Relaxed structures: P63/mmc Zn(0001) on I4/mmm TaNi2(110)

3 cells of Zn(0001) on 1 of TaNi2(110), with [01-10] along [1-10]; the film is strained by −1.0% and −2.6% in the plane and +4.1% along its normal. The learned potential PET-MAD placed the film on the substrate, for up to three pairs of terminations. DFT then relaxed up to 6 Å on each side of the interface, with the rest of the substrate held and the rest of the film rigid, and the same atoms of each slab alone.

The interface (Ni12Ta6Zn15), relaxed in r2SCAN+rVV10:
33
Lattice="4.4333 0 0 -2.2167 3.9033 0 0 0 35.84" pbc="T T F"
Ta 2.215 0 6.58
Ni 0 1.278 6.644
Ni 2.216 2.622 6.645
Ni 2.205 1.28 8.749
Ni -0.013 2.622 8.744
Ta 4.426 0 8.767
Ta 2.217 0 10.972
Ni 0 1.301 10.972
Ni 2.217 2.602 10.972
Ta 0.004 0 13.182
Ni 2.245 1.305 13.188
Ni 0.03 2.598 13.19
Ta 2.139 0 15.393
Ni -0.109 1.309 15.42
Ni 2.102 2.594 15.416
Ta 2.157 3.901 17.541
Ni 2.188 1.303 17.629
Ni -0.032 2.597 17.635
Zn -0.7 1.319 19.83
Zn 1.519 2.561 19.823
Zn -0.65 3.892 19.76
Zn 2.264 1.289 22.098
Zn 0.043 2.603 22.106
Zn -2.166 3.895 22.154
Zn -0.687 1.292 24.465
Zn 1.529 2.594 24.465
Zn -0.687 3.895 24.465
Zn 2.264 1.287 26.848
Zn 0.048 2.588 26.848
Zn -2.169 3.889 26.848
Zn -0.68 1.288 29.302
Zn 1.537 2.589 29.302
Zn -0.68 3.89 29.302

The strained slab of P63/mmc Zn(0001) alone (Zn15), relaxed in r2SCAN+rVV10:
15
Lattice="4.4333 0 0 -2.2167 3.9033 0 0 0 23.04" pbc="T T F"
Zn 3.677 1.291 6.706
Zn 1.46 2.592 6.705
Zn -0.757 3.893 6.706
Zn 4.405 0.011 9.168
Zn 2.189 1.312 9.168
Zn -0.028 2.613 9.166
Zn 3.672 1.3 11.508
Zn 1.456 2.601 11.508
Zn -0.761 3.902 11.508
Zn 2.191 1.295 13.891
Zn -0.026 2.596 13.891
Zn 2.191 3.897 13.891
Zn 3.68 1.296 16.345
Zn 1.463 2.597 16.345
Zn -0.753 3.898 16.345
